Relaxed crystal structures

PtSi2 (P4/mmm), relaxed in r2SCAN:
{"group": "P4/mmm", "cell": {"a": 3.083, "c": 5.099}, "sites": [["Pt", "1a", 0, 0, 0], ["Si", "2h", 0.5, 0.5, 0.2697]]}

OsSi2 (P4/mmm), relaxed in r2SCAN:
{"group": "P4/mmm", "cell": {"a": 2.894, "c": 5.228}, "sites": [["Os", "1a", 0, 0, 0], ["Si", "2h", 0.5, 0.5, 0.2782]]}

PtSi2 (Cmce), no spin, relaxed in r2SCAN:
{"group": "Cmce", "cell": {"a": 4.587, "b": 6.341, "c": 6.393}, "sites": [["Pt", "4a", 0, 0, 0], ["Si", "8f", 0, 0.1371, 0.3671]]}

PtSi2 (Cmce), relaxed in r2SCAN:
{"group": "Cmce", "cell": {"a": 4.587, "b": 6.336, "c": 6.398}, "sites": [["Pt", "4a", 0, 0, 0], ["Si", "8f", 0, 0.1368, 0.367]]}
